Relaxed point defects in MoIn2O6 (P321)

Each is one defect in a periodic cell, named by the atoms that it adds and removes. Nearby atoms may have rearranged, and its site needn't be the most stable one. Unless it was free, the lattice is the bulk crystal's, which may come from another functional.

O in place of one Mo atom (In18Mo8O55, charge -5, atomic moments summing to 0.9 μB), loosely relaxed in r2SCAN+rVV10:
81
Lattice="8.8589 0 -4.8031 -4.4295 7.6721 -4.8031 4.4295 7.6721 4.8031" pbc="T T T"
In 4.995 9.363 -7.941
In 5.636 5.706 -7.427
In 2.148 7.501 -7.402
O 7.327 4.725 -6.247
O 0.254 6.736 -6.159
O 1.442 9.441 -6.191
O 4.407 4.17 -6.137
O 4.236 9.131 -5.954
O 7.572 9.213 -6.032
O 5.646 11.816 -6.037
O 3.073 6.766 -5.685
O 5.862 6.935 -5.7
In 7.147 3.186 -4.825
In 2.847 4.78 -4.806
In -1.028 7.721 -4.756
In 7.776 7.516 -4.715
Mo 4.463 7.699 -4.741
In 2.707 10.588 -4.739
In 7.249 12.521 -4.694
O 7.463 1.109 -3.944
O -1.267 5.823 -3.71
O 5.897 8.345 -3.679
O 3.227 8.742 -3.682
O 4.223 6.141 -3.616
O 5.619 13.565 -3.61
O 2.945 3.124 -3.481
O 5.573 3.582 -3.501
O 8.727 3.55 -3.486
O 1.421 5.908 -3.515
O 0.316 8.692 -3.501
O 9.017 8.751 -3.493
O -1.554 10.748 -3.454
O 7.511 5.909 -3.43
O 7.353 10.847 -3.44
O 1.169 11.185 -3.432
O 4.331 11.244 -3.434
O 8.262 13.84 -3.426
O -2.58 7.874 -3.329
Mo -0.018 5.138 -2.517
In 1.288 2.278 -2.382
Mo 4.495 2.466 -2.421
In 1.9 7.718 -2.415
In 5.709 9.967 -2.353
Mo 8.91 10.194 -2.411
Mo 4.321 12.867 -2.384
Mo 9.078 5.194 -2.268
In 5.759 5.452 -2.307
Mo -0.237 10.122 -2.321
In 1.02 12.996 -2.328
O 1.252 4.201 -1.371
O 0.196 6.71 -1.4
O 3.104 1.739 -1.287
O -0.452 2.105 -1.334
O 4.374 4.091 -1.309
O 7.393 4.49 -1.282
O 9.064 6.726 -1.281
In 11.719 8.036 -1.336
O 1.427 9.435 -1.294
O 7.504 9.436 -1.273
O 5.645 11.9 -1.312
O 2.877 12.241 -1.3
O 10.196 9.517 -1.228
O -0.033 11.552 -1.153
O 1.701 14.653 -1.179
O 3.135 6.736 -1.07
O 5.856 7.134 -1.069
O 4.224 9.272 -1.02
In 2.787 4.741 -0.041
In 7.639 7.679 -0.006
In 2.705 10.529 -0.027
Mo 4.326 7.691 0.067
O 4.287 6.007 0.906
O 5.819 8.281 1.143
O 3.132 8.522 1.172
O 4.387 11.227 1.216
O 1.357 5.708 1.253
O 9.037 8.626 1.302
O 1.252 11.267 1.334
O 7.384 5.974 1.368
O 3.302 6.115 3.318
O 5.231 7.888 4.035

O in place of one In atom (In17Mo9O55, charge +1), loosely relaxed in r2SCAN+rVV10:
81
Lattice="8.8589 0 -4.8031 -4.4295 7.6721 -4.8031 4.4295 7.6721 4.8031" pbc="T T T"
Mo 4.388 7.662 -9.569
In 5.792 5.344 -7.318
In 1.821 7.67 -7.206
In 5.717 9.867 -7.142
O 7.388 4.545 -6.172
O 0.183 6.681 -6.151
O 4.359 4.137 -6.147
O 7.516 9.304 -6.076
O 1.367 9.515 -6.111
O 5.594 11.77 -6.066
O 5.876 7.022 -5.984
O 3.092 6.77 -5.803
O 4.157 9.212 -5.659
In 7.231 2.93 -4.871
In 2.754 4.755 -4.869
Mo 4.562 7.543 -4.91
In -1.174 7.696 -4.872
In 2.678 10.643 -4.827
In 7.203 12.436 -4.799
In 7.801 7.685 -4.715
O 4.284 6.042 -3.804
O 7.567 0.958 -3.716
O 5.863 8.228 -3.723
O -3.011 8.265 -3.711
O 8.636 13.764 -3.684
O 1.395 5.767 -3.575
O 2.955 3.143 -3.511
O 5.671 3.525 -3.509
O -1.3 6.002 -3.525
O 7.528 5.95 -3.499
O 0.178 8.665 -3.527
O 7.368 10.756 -3.49
O 1.165 11.2 -3.491
O 4.267 11.157 -3.479
O 5.771 13.504 -3.51
O 8.778 3.49 -3.446
O 9.124 8.638 -3.443
O -1.524 10.755 -3.392
O 3.158 8.449 -3.301
Mo 4.43 2.588 -2.455
In 5.702 9.9 -2.452
Mo 8.894 5.082 -2.422
Mo 0.121 5.362 -2.409
In 5.73 5.472 -2.401
O 2.457 7.715 -2.421
In 10.746 7.659 -2.395
Mo 0.096 10 -2.367
Mo 8.851 10.206 -2.37
Mo 4.366 12.785 -2.408
In 1.168 13.065 -2.388
In 1.255 2.383 -2.284
O 3.173 6.985 -1.629
O 4.332 4.201 -1.364
O -0.156 11.801 -1.353
O 5.634 11.802 -1.362
O 3.073 1.779 -1.311
O 1.25 4.254 -1.265
O 7.358 4.591 -1.324
O 0.201 6.729 -1.289
O 9.136 6.654 -1.33
O 7.508 9.355 -1.297
O 10.236 9.486 -1.294
O 2.932 12.221 -1.31
O 1.408 9.61 -1.232
O -0.225 1.554 -1.059
O 12.025 6.698 -1.069
O 5.885 7.103 -1.07
O 1.404 14.708 -1.084
O 4.319 9.286 -1.008
In 7.835 7.613 -0.031
In 2.799 4.628 0.085
Mo 4.627 7.812 0.123
In 2.844 10.601 0.071
O 4.178 6.139 0.83
O 3.137 8.559 0.997
O 5.918 8.349 1.208
O 1.401 5.818 1.303
O 7.439 5.953 1.303
O 9.057 8.663 1.321
O 1.188 11.151 1.271
O 4.36 11.209 1.372

O in place of one In atom (In17Mo9O55, charge +3), loosely relaxed in r2SCAN+rVV10:
81
Lattice="8.8589 0 -4.8031 -4.4295 7.6721 -4.8031 4.4295 7.6721 4.8031" pbc="T T T"
In 5.511 5.59 -7.18
In 1.909 7.636 -7.114
In 5.733 9.732 -7.093
O 4.435 4.093 -6.138
O 0.228 6.666 -6.093
O 1.368 9.464 -6.079
O 5.565 11.683 -6.088
O 7.239 4.464 -5.971
O 5.869 7.154 -5.891
O 4.136 9.167 -5.894
O 3.191 6.611 -5.832
In 2.866 4.675 -4.883
In -1.197 7.602 -4.898
In 2.809 10.546 -4.84
In 7.024 12.504 -4.828
In 7.124 2.711 -4.713
In 7.639 7.692 -4.725
Mo 4.356 7.665 -4.646
O 8.595 13.713 -3.859
O 7.564 0.844 -3.758
O -2.989 8.272 -3.822
O 4.299 6.026 -3.733
O 5.852 8.316 -3.693
O 3.17 8.602 -3.713
O 0.241 8.538 -3.581
O 7.431 10.838 -3.551
O 8.843 3.437 -3.502
O 7.519 5.905 -3.47
O 9.094 8.664 -3.544
O 1.289 11.099 -3.458
O 4.363 11.228 -3.469
O 5.752 13.573 -3.492
O 2.969 3.18 -3.445
O 5.651 3.502 -3.444
O -0.005 3.685 -3.405
O -1.314 5.98 -3.406
O 1.723 6.096 -3.171
O -1.278 11.164 -3.07
In 1.214 13.071 -2.591
Mo 8.866 5.02 -2.475
In 10.729 7.628 -2.507
Mo 8.939 10.227 -2.5
Mo 4.436 2.508 -2.373
O 2.151 7.055 -2.381
Mo 0.292 9.826 -2.408
In 5.789 9.981 -2.405
Mo 4.37 12.813 -2.424
In 1.292 2.401 -2.306
In 5.733 5.398 -2.336
Mo -0.289 5.172 -2.098
O -0.568 11.783 -1.899
O 3.107 6.654 -1.559
O 9.174 6.61 -1.376
O -1.229 9.309 -1.389
O 10.263 9.447 -1.375
O 2.869 12.26 -1.355
O 4.383 4.124 -1.257
O 1.223 4.269 -1.263
O 7.389 4.527 -1.313
O 7.568 9.401 -1.342
O 5.642 11.854 -1.299
O 3.045 1.786 -1.225
O 0.101 6.616 -1.154
O 12.03 6.674 -1.177
O 1.493 9.549 -1.193
O 1.404 14.652 -1.185
O -0.238 1.557 -1.111
O 5.846 7.118 -1.116
O 4.303 9.328 -1.064
In 7.899 7.665 -0.111
In 2.816 4.791 -0.014
Mo 4.64 7.899 0.068
In 2.914 10.688 0.065
O 4.196 6.212 0.827
O 3.157 8.631 0.983
O 5.951 8.424 1.132
O 1.415 5.773 1.276
O 7.492 6.009 1.261
O 1.268 11.287 1.293
O 9.053 8.65 1.366
Mo 4.398 7.639 4.69

O in place of one In atom (In17Mo9O55, charge -1), loosely relaxed in r2SCAN+rVV10:
81
Lattice="8.8589 0 -4.8031 -4.4295 7.6721 -4.8031 4.4295 7.6721 4.8031" pbc="T T T"
In 5.656 5.578 -7.165
In 1.883 7.648 -7.209
In 5.791 9.813 -7.19
O 4.371 4.155 -6.116
O 0.248 6.677 -6.115
O 7.593 9.392 -6.078
O 1.355 9.468 -6.13
O 5.611 11.778 -6.086
O 7.287 4.486 -6.037
O 4.206 9.27 -5.967
O 3.15 6.708 -5.858
O 5.894 7.205 -5.924
In 2.766 10.568 -4.865
In 7.238 12.438 -4.883
In 7.177 2.784 -4.764
In 2.78 4.833 -4.786
In -1.123 7.657 -4.839
Mo 4.346 7.744 -4.722
In 7.656 7.747 -4.719
O 7.58 0.898 -3.778
O 4.351 6.068 -3.827
O -2.978 8.215 -3.794
O 3.197 8.705 -3.82
O 8.647 13.759 -3.784
O 5.843 8.351 -3.694
O 2.952 3.133 -3.531
O 5.662 3.498 -3.495
O 8.766 3.513 -3.471
O 7.53 5.968 -3.474
O 0.214 8.603 -3.503
O 9.108 8.711 -3.508
O -1.503 10.689 -3.489
O 7.405 10.823 -3.493
O 1.224 11.176 -3.539
O 4.362 11.227 -3.48
O 5.818 13.501 -3.52
O -1.228 5.985 -3.413
O 1.704 5.881 -3.053
In 1.238 2.266 -2.465
Mo 4.405 2.522 -2.423
Mo 8.883 5.071 -2.418
In 5.723 5.415 -2.421
O 2.293 6.989 -2.388
In 10.697 7.673 -2.45
Mo 0.177 9.991 -2.386
In 5.737 9.957 -2.36
Mo 8.888 10.288 -2.415
Mo 4.395 12.81 -2.446
In 1.19 13.049 -2.448
Mo -0.105 5.185 -2.114
O 3.041 1.69 -1.377
O 4.35 4.103 -1.351
O -0.129 11.816 -1.417
O 7.361 4.578 -1.299
O 9.104 6.681 -1.331
O 7.542 9.408 -1.323
O 10.255 9.49 -1.337
O 5.664 11.839 -1.288
O 2.956 12.24 -1.33
O 1.161 4.083 -1.219
O 3.032 6.566 -1.182
O 12.042 6.71 -1.157
O 1.452 9.617 -1.235
O 1.453 14.699 -1.158
O -0.205 1.565 -1.099
O 0.128 6.605 -1.113
O 5.858 7.081 -1.136
O 4.173 9.224 -1.15
Mo 4.412 7.705 -0.077
In 7.746 7.671 -0.057
In 2.781 4.622 0.068
In 2.85 10.641 0.06
O 4.181 6.107 0.899
O 5.837 8.323 0.977
O 3.169 8.644 1.044
O 1.407 5.804 1.326
O 7.483 5.987 1.311
O 9.085 8.634 1.291
O 4.433 11.327 1.323
O 1.268 11.301 1.352
Mo 4.435 7.647 4.727

O in place of one In atom (In17Mo9O55, charge -3), loosely relaxed in r2SCAN+rVV10:
81
Lattice="8.8589 0 -4.8031 -4.4295 7.6721 -4.8031 4.4295 7.6721 4.8031" pbc="T T T"
In 1.87 7.65 -7.259
In 5.768 5.532 -7.142
In 5.762 9.819 -7.125
O 4.37 4.147 -6.153
O 0.189 6.702 -6.18
O 7.351 4.591 -6.112
O 1.34 9.414 -6.128
O 5.617 11.816 -6.062
O 5.848 7.26 -5.952
O 7.59 9.391 -6.046
O 3.133 6.735 -5.894
O 4.178 9.303 -5.899
In 7.234 2.948 -4.877
In 2.783 4.817 -4.864
In -1.138 7.677 -4.851
In 7.64 7.643 -4.756
In 2.695 10.528 -4.833
In 7.254 12.472 -4.83
Mo 4.307 7.718 -4.713
O 4.345 6.019 -3.888
O 7.573 0.99 -3.771
O -2.982 8.285 -3.776
O 3.133 8.623 -3.772
O 5.816 8.313 -3.688
O 8.671 13.801 -3.706
O 2.961 3.17 -3.524
O 5.677 3.474 -3.497
O 1.451 5.841 -3.512
O -1.294 6.026 -3.478
O 0.184 8.668 -3.513
O 9.055 8.665 -3.508
O 7.368 10.82 -3.501
O 1.192 11.213 -3.513
O 4.316 11.201 -3.489
O 5.792 13.516 -3.549
O 8.792 3.532 -3.446
O 7.479 5.941 -3.449
O -1.538 10.715 -3.436
In 1.173 2.235 -2.552
In 10.715 7.658 -2.458
Mo 4.387 2.511 -2.439
Mo 8.849 5.079 -2.372
Mo 0.172 5.354 -2.388
In 5.666 5.39 -2.414
In 5.729 9.946 -2.376
Mo 8.898 10.256 -2.449
Mo 4.367 12.799 -2.45
In 1.177 13.1 -2.428
Mo 0.151 10.021 -2.349
O 3.011 1.678 -1.415
O 10.271 9.51 -1.371
O -0.135 11.837 -1.387
O 5.665 11.88 -1.357
O 4.421 3.999 -1.275
O 1.219 4.128 -1.327
O 7.338 4.549 -1.29
O 3.399 6.168 -1.336
O 9.064 6.705 -1.33
O 2.801 7.465 -1.307
O 7.543 9.418 -1.328
O 2.944 12.244 -1.334
O 0.175 6.688 -1.214
O 1.459 9.643 -1.243
O -0.18 1.587 -1.071
O 11.998 6.744 -1.065
O 5.834 7.069 -1.141
O 1.422 14.7 -1.1
O 4.38 9.406 -0.931
Mo 4.328 7.615 -0.137
Mo -0.009 0.025 -0.012
In 7.678 7.694 -0.035
In 2.726 4.604 0.092
In 2.873 10.608 0.067
O 5.84 8.252 1.01
O 4.103 6.158 1.056
O 3.184 8.651 1.1
O 1.355 5.824 1.313
O 7.457 5.945 1.269
O 9.076 8.63 1.27
O 1.206 11.257 1.276
O 4.338 11.297 1.352

O in place of one In atom (In17Mo9O55, charge -5), loosely relaxed in r2SCAN+rVV10:
81
Lattice="8.8589 0 -4.8031 -4.4295 7.6721 -4.8031 4.4295 7.6721 4.8031" pbc="T T T"
In 1.911 7.682 -7.29
In 5.672 5.415 -7.17
In 5.754 9.931 -7.213
O 4.314 4.111 -6.138
O 7.333 4.495 -6.083
O 0.447 6.568 -6.15
O 7.525 9.377 -6.134
O 1.483 9.521 -6.133
O 5.668 11.826 -6.124
O 3.208 6.708 -5.912
O 5.896 7.02 -5.857
O 4.281 9.252 -5.867
In 7.164 2.86 -4.766
In 2.775 4.775 -4.782
Mo -4.296 7.691 -4.812
Mo 4.424 7.676 -4.824
In 7.753 7.677 -4.841
In 2.811 10.57 -4.78
In 7.242 12.499 -4.843
O -0.865 7.704 -4.748
O 7.547 1.009 -3.775
O 8.704 13.758 -3.75
O 4.206 6.127 -3.713
O 5.903 8.262 -3.731
O 3.172 8.617 -3.737
O -3.105 8.254 -3.616
O 2.932 3.137 -3.51
O 5.628 3.598 -3.528
O 8.8 3.556 -3.465
O -1.387 5.813 -3.456
O 1.418 5.823 -3.487
O 7.526 5.971 -3.5
O 9.095 8.626 -3.493
O 0.391 8.774 -3.476
O 7.393 10.784 -3.529
O 4.396 11.177 -3.526
O 1.251 11.265 -3.516
O 5.868 13.498 -3.535
Mo -0.079 5.133 -2.487
Mo 0.025 10.188 -2.487
In 1.264 2.275 -2.389
Mo 8.856 5.13 -2.398
In 5.707 5.426 -2.431
In 1.872 7.637 -2.395
In 5.664 9.898 -2.441
Mo 8.826 10.2 -2.425
Mo 4.401 2.522 -2.303
In 10.745 7.674 -2.34
Mo 4.465 12.847 -2.323
In 1.299 13.085 -2.342
O 3.094 1.859 -1.327
O 1.192 4.107 -1.281
O 4.384 4.167 -1.287
O 7.387 4.554 -1.307
O 0.209 6.682 -1.342
O 9.055 6.696 -1.302
O 7.48 9.349 -1.342
O 1.419 9.444 -1.283
O 10.2 9.483 -1.309
O 5.691 11.734 -1.302
O -0.006 11.821 -1.268
O 2.966 12.171 -1.286
O 1.35 14.818 -1.196
O -0.214 1.59 -1.08
O 3.17 6.693 -1.066
O 5.894 7.013 -1.05
O 4.216 9.187 -1.09
O 11.959 6.718 -1.018
In 2.719 4.801 -0.035
Mo 4.44 7.649 0.031
In 7.735 7.67 0.038
In 2.739 10.508 -0.027
O 4.234 6.102 1.09
O 5.878 8.328 1.065
O 3.155 8.606 1.079
O 2.923 3.201 1.307
O 1.388 5.886 1.319
O 9.063 8.651 1.342
O 1.232 11.171 1.331
O 4.342 11.178 1.28
O 7.521 5.978 1.356

O in place of one In atom (In17Mo9O55, charge +2, atomic moments summing to 0.9 μB), loosely relaxed in r2SCAN+rVV10:
81
Lattice="8.8589 0 -4.8031 -4.4295 7.6721 -4.8031 4.4295 7.6721 4.8031" pbc="T T T"
In 5.539 5.585 -7.13
In 1.913 7.664 -7.115
In 5.757 9.728 -7.077
O 4.384 4.096 -6.127
O 0.24 6.667 -6.093
O 1.356 9.472 -6.081
O 5.563 11.689 -6.079
O 7.242 4.476 -6.004
O 3.195 6.633 -5.856
O 5.89 7.22 -5.934
O 4.122 9.195 -5.947
In -1.184 7.594 -4.892
In 2.82 10.559 -4.866
In 2.823 4.752 -4.828
In 7.034 12.508 -4.832
In 7.154 2.744 -4.743
Mo 4.345 7.7 -4.656
In 7.637 7.706 -4.718
O 7.558 0.851 -3.783
O 4.338 6.037 -3.796
O -2.981 8.298 -3.839
O 3.195 8.654 -3.756
O 8.628 13.716 -3.842
O 5.855 8.348 -3.709
O 0.26 8.535 -3.577
O 7.426 10.844 -3.553
O 2.963 3.174 -3.453
O 8.83 3.442 -3.485
O 5.663 3.488 -3.455
O 7.52 5.91 -3.472
O 9.09 8.668 -3.526
O 1.3 11.104 -3.464
O 4.372 11.243 -3.471
O 5.769 13.575 -3.487
O 0.01 3.662 -3.418
O -1.29 5.981 -3.4
O 1.66 5.964 -3.125
O -1.269 11.161 -3.081
In 1.217 13.074 -2.582
Mo 8.864 5.028 -2.47
In 10.727 7.638 -2.485
Mo 8.924 10.246 -2.476
Mo 4.428 2.514 -2.393
In 5.707 5.407 -2.361
O 2.157 7.003 -2.366
Mo 0.309 9.834 -2.416
In 5.782 9.985 -2.397
Mo 4.383 12.817 -2.422
In 1.283 2.358 -2.321
Mo -0.224 5.177 -2.103
O -0.563 11.781 -1.911
O 3.08 6.598 -1.44
O 9.171 6.618 -1.358
O -1.202 9.323 -1.383
O 10.258 9.459 -1.365
O 2.876 12.26 -1.351
O 4.375 4.117 -1.271
O 7.37 4.556 -1.316
O 7.555 9.391 -1.345
O 5.645 11.85 -1.29
O 3.044 1.758 -1.247
O 1.164 4.167 -1.187
O 12.037 6.658 -1.169
O 1.501 9.555 -1.191
O 1.413 14.656 -1.185
O -0.257 1.53 -1.135
O 0.106 6.597 -1.113
O 5.852 7.116 -1.131
O 4.275 9.311 -1.086
In 7.872 7.663 -0.11
In 2.793 4.793 -0.03
Mo 4.603 7.867 0.035
In 2.916 10.69 0.074
O 4.202 6.191 0.835
O 3.154 8.619 0.981
O 5.93 8.405 1.09
O 1.416 5.774 1.301
O 7.5 6.01 1.27
O 1.267 11.285 1.312
O 9.052 8.644 1.357
Mo 4.408 7.635 4.713

O in place of one In atom (In17Mo9O55, charge -2, atomic moments summing to 0.9 μB), loosely relaxed in r2SCAN+rVV10:
81
Lattice="8.8589 0 -4.8031 -4.4295 7.6721 -4.8031 4.4295 7.6721 4.8031" pbc="T T T"
In 1.859 7.659 -7.227
In 5.766 5.525 -7.137
In 5.76 9.787 -7.123
O 7.366 4.522 -6.185
O 0.201 6.694 -6.175
O 4.36 4.13 -6.139
O 1.318 9.466 -6.133
O 5.64 11.79 -6.064
O 7.594 9.377 -6.045
O 3.134 6.714 -5.878
O 5.849 7.199 -5.895
O 4.185 9.271 -5.887
In 7.236 2.941 -4.87
In 2.751 4.798 -4.865
In -1.15 7.68 -4.874
In 2.714 10.528 -4.837
In 7.266 12.459 -4.829
Mo 4.299 7.688 -4.689
In 7.641 7.665 -4.723
O 7.555 0.952 -3.769
O 4.29 6.012 -3.806
O -2.974 8.222 -3.751
O 3.139 8.621 -3.754
O 5.814 8.275 -3.661
O 8.675 13.778 -3.711
O 2.947 3.135 -3.555
O 1.412 5.872 -3.561
O 5.678 3.486 -3.504
O 8.813 3.511 -3.46
O 7.528 5.928 -3.469
O -1.32 5.987 -3.535
O 0.188 8.651 -3.513
O 9.104 8.652 -3.511
O 7.385 10.796 -3.512
O 1.183 11.198 -3.531
O 4.325 11.208 -3.51
O 5.802 13.516 -3.535
O -1.542 10.668 -3.425
In 1.159 2.283 -2.471
Mo 4.381 2.531 -2.474
In 10.748 7.666 -2.477
Mo 4.362 12.799 -2.462
In 1.158 13.09 -2.458
Mo 8.902 5.052 -2.387
Mo 0.145 5.37 -2.437
In 5.738 5.409 -2.421
In 5.731 9.945 -2.423
Mo 0.151 10.001 -2.355
Mo 8.901 10.251 -2.424
O 3.227 6.684 -1.511
O 3.018 1.735 -1.383
O 4.326 4.135 -1.368
O 9.123 6.68 -1.352
O -0.134 11.837 -1.403
O 5.642 11.826 -1.362
O 2.944 12.235 -1.351
O 1.258 4.203 -1.348
O 7.381 4.535 -1.305
O 0.089 6.7 -1.281
O 7.52 9.391 -1.346
O 10.252 9.489 -1.343
O 1.465 9.654 -1.231
O 1.415 14.722 -1.15
O 12.041 6.732 -1.105
O 5.891 7.036 -1.089
O 4.236 9.249 -1.105
O -0.145 1.616 -0.992
O 2.471 7.417 -0.699
In 7.744 7.654 -0.087
Mo 4.442 7.735 -0.042
Mo 13.277 7.674 0.001
In 2.765 4.537 0.084
In 2.855 10.642 0.09
O 4.114 6.102 0.873
O 5.874 8.31 1.004
O 1.415 5.799 1.303
O 7.455 5.96 1.271
O 9.047 8.638 1.276
O 3.345 8.757 1.267
O 1.2 11.244 1.29
O 4.417 11.29 1.262

Mo in place of one O atom (In18Mo10O53, charge +2), loosely relaxed in r2SCAN+rVV10:
81
Lattice="8.8589 0 -4.8031 -4.4295 7.6721 -4.8031 4.4295 7.6721 4.8031" pbc="T T T"
In 5.674 5.498 -7.21
In 5.766 9.7 -7.075
In 2.004 7.887 -6.456
O 7.378 4.635 -6.149
O 0.241 6.748 -6.079
O 5.624 11.788 -6.141
O 4.542 3.993 -6.038
O 7.575 9.457 -6.037
O 3.392 6.542 -5.896
O 5.949 7.115 -5.851
O 4.158 9.189 -5.85
O 1.319 9.701 -5.899
In 7.057 2.977 -4.99
In 7.827 7.659 -4.856
In 2.86 4.741 -4.793
In -1.325 7.679 -4.795
In 7.255 12.333 -4.845
In 2.851 10.638 -4.725
Mo 4.545 7.653 -4.647
O 3.127 8.57 -3.784
O 8.679 13.655 -3.848
O 4.286 6.11 -3.669
O -3.119 8.27 -3.708
O 5.947 8.348 -3.704
O 5.82 13.701 -3.672
O 8.721 3.369 -3.559
O 7.376 0.965 -3.487
O 2.901 3.092 -3.494
O 5.679 3.504 -3.503
O 1.437 5.86 -3.526
O -1.34 5.958 -3.512
O 9.167 8.569 -3.484
O 0.151 8.676 -3.511
O 7.465 10.769 -3.476
O 1.228 11.303 -3.493
O 4.432 11.281 -3.461
O 4.795 1.024 -3.369
O 7.615 6.004 -3.383
Mo 8.862 4.822 -2.585
Mo 0.041 5.096 -2.49
Mo 0.006 10.261 -2.491
In 1.168 2.081 -2.415
Mo 4.341 2.528 -2.396
In 5.771 5.321 -2.413
In 1.816 7.688 -2.404
In 5.747 10.005 -2.372
Mo 8.876 10.156 -2.402
In 1.174 13.23 -2.421
Mo 4.347 12.867 -2.305
O 4.335 4.183 -1.373
O 1.41 9.527 -1.375
O -0.042 11.825 -1.351
O 5.756 11.929 -1.378
O 3.025 1.709 -1.319
O 1.195 4.092 -1.348
O 7.477 4.609 -1.277
O 0.272 6.666 -1.341
O 7.525 9.382 -1.349
O 2.954 12.268 -1.271
O 5.831 7.019 -1.215
O 10.224 9.127 -1.192
O 4.221 9.259 -1.17
O 1.296 14.826 -1.152
O 11.664 6.634 -1.134
O -0.346 1.605 -1.033
O 3.105 6.765 -1.041
In 7.76 7.429 -0.278
In 2.784 4.764 -0.084
Mo 4.489 7.707 -0.136
Mo 13.071 7.664 0.043
In 2.745 10.552 -0.035
Mo 10.496 7.681 0.232
O 5.947 8.216 0.952
O 4.083 6.208 1.081
O 3.339 8.794 1.052
O 4.398 11.229 1.25
O 2.905 3.138 1.332
O 1.324 5.737 1.276
O 7.511 5.918 1.356
O 1.322 11.117 1.412
In 2.052 7.562 1.972

Mo in place of one O atom (In18Mo10O53, charge +4), loosely relaxed in r2SCAN+rVV10:
81
Lattice="8.8589 0 -4.8031 -4.4295 7.6721 -4.8031 4.4295 7.6721 4.8031" pbc="T T T"
In 5.642 5.498 -7.159
In 5.787 9.69 -7.034
In 2.071 7.941 -6.516
O 7.366 4.599 -6.13
O 0.295 6.742 -6.089
O 5.646 11.828 -6.133
O 4.509 3.979 -6.027
O 7.606 9.484 -6.019
O 3.393 6.554 -5.885
O 5.953 7.153 -5.866
O 4.139 9.186 -5.87
O 1.306 9.702 -5.893
In 7.076 2.941 -4.956
In 7.311 12.334 -4.911
Mo 8.794 0.004 -4.767
In 2.831 4.757 -4.797
In -1.216 7.666 -4.786
In 7.836 7.663 -4.847
In 2.854 10.638 -4.731
Mo 4.544 7.646 -4.627
O 3.161 8.582 -3.763
O 8.587 13.735 -3.794
O 4.304 6.095 -3.674
O -3.037 8.292 -3.736
O 5.957 8.359 -3.709
O 5.777 13.764 -3.72
O 7.405 0.97 -3.571
O 2.926 3.068 -3.529
O 8.739 3.35 -3.542
O 5.67 3.467 -3.493
O 1.427 5.843 -3.512
O -1.363 5.958 -3.476
O 9.184 8.603 -3.467
O 0.181 8.689 -3.513
O 7.448 10.811 -3.494
O 1.224 11.323 -3.514
O 4.807 0.951 -3.364
O 7.62 6.007 -3.376
O 10.148 11.143 -3.363
O 4.396 11.31 -3.444
Mo 8.859 4.812 -2.579
In 1.147 2.103 -2.485
Mo 0.01 5.097 -2.469
Mo 0.033 10.274 -2.496
In 1.142 13.278 -2.508
Mo 4.332 2.543 -2.388
In 5.784 5.308 -2.421
In 1.804 7.677 -2.43
In 5.716 10.025 -2.41
Mo 8.821 10.175 -2.418
Mo 4.28 12.854 -2.23
O 3.042 1.658 -1.378
O 1.179 4.039 -1.352
O 4.296 4.154 -1.391
O 7.5 9.386 -1.363
O 1.426 9.526 -1.387
O 0.031 11.854 -1.354
O 5.761 11.955 -1.431
O 7.477 4.613 -1.278
O 0.282 6.649 -1.326
O 5.824 6.994 -1.191
O 4.231 9.273 -1.152
O 2.954 12.264 -1.203
O 11.707 6.666 -1.132
O 3.11 6.754 -1.073
O 10.222 9.105 -1.136
O 1.373 14.74 -1.073
O -0.344 1.529 -1.048
In 7.707 7.479 -0.225
Mo 4.45 7.708 -0.186
In 2.738 4.748 -0.076
In 2.699 10.531 0.011
Mo 10.448 7.638 0.197
O 5.91 8.155 0.992
O 4.006 6.209 1.071
O 3.34 8.794 1.06
O 4.382 11.244 1.231
O 1.294 5.742 1.263
O 2.914 3.136 1.355
O 7.511 5.931 1.379
In 2.058 7.54 1.956

Mo in place of one O atom (In18Mo10O53, charge +6), loosely relaxed in r2SCAN+rVV10:
81
Lattice="8.8589 0 -4.8031 -4.4295 7.6721 -4.8031 4.4295 7.6721 4.8031" pbc="T T T"
In 1.934 7.609 -7.384
In 5.756 5.349 -7.211
In 5.88 9.992 -7.004
O 4.314 4.116 -6.158
O 0.294 6.669 -6.201
O 7.412 4.477 -6.088
O 1.407 9.395 -6.131
O 5.901 7.097 -6.037
O 3.134 6.724 -5.893
O 4.293 9.28 -5.867
O 5.912 11.935 -5.946
Mo 4.473 7.594 -4.963
In 7.819 7.783 -4.883
In 7.04 2.828 -4.764
In -0.954 7.682 -4.751
In 2.715 10.373 -4.791
In 2.869 4.702 -4.663
Mo -4.13 7.793 -4.676
In 7.76 12.152 -4.68
O 7.667 0.968 -3.822
O 4.25 6.095 -3.794
O 5.978 8.094 -3.803
O 8.662 13.904 -3.842
O -2.827 8.533 -3.738
O 9.792 11.327 -3.653
O 6.006 13.367 -3.651
O 7.506 5.937 -3.59
O 3.402 8.676 -3.641
O 0.391 8.769 -3.582
O 1.295 11.394 -3.64
O 4.344 11.394 -3.624
O 4.841 1.077 -3.523
O 2.961 2.908 -3.535
O 8.859 3.397 -3.499
O 1.424 5.8 -3.49
O -1.306 5.995 -3.464
O 7.244 10.597 -3.503
O 5.684 3.624 -3.388
O 9.118 8.656 -3.44
Mo 8.823 5.036 -2.762
In 5.48 9.743 -2.69
In 1.917 7.673 -2.498
Mo 0.164 10.368 -2.506
In 1.21 2.208 -2.396
Mo 0.025 5.11 -2.354
In 5.692 5.546 -2.403
In 10.865 7.796 -2.433
Mo 4.462 2.554 -2.272
Mo 8.709 10.14 -2.331
Mo 4.472 12.689 -2.09
O 0.142 11.994 -1.504
O 7.352 9.42 -1.365
O 1.508 9.588 -1.44
O 10.243 9.554 -1.383
O 3.109 1.653 -1.315
O 1.248 4.091 -1.269
O 4.369 4.15 -1.326
O 0.294 6.688 -1.316
O -1.15 9.527 -1.301
O 5.724 11.757 -1.289
O 2.979 12.204 -1.306
O 7.558 4.549 -1.244
O 3.229 6.706 -1.14
O 5.925 7.032 -0.959
O 9.213 7.008 -0.99
O 4.328 9.322 -1.017
O 1.531 14.636 -0.984
Mo 9.064 5.379 -0.229
Mo 4.384 7.721 -0.117
In 2.808 4.819 0.015
In 2.63 10.575 0.112
In 7.606 8.141 0.253
O 3.115 8.707 0.944
O 7.744 6.043 1.161
O 3.98 6.25 1.192
O 3.007 3.192 1.342
O 5.779 8.116 1.264
O 4.328 11.225 1.325
O 1.398 5.962 1.429
In 5.782 5.735 2.099
O 4.068 8.785 3.492
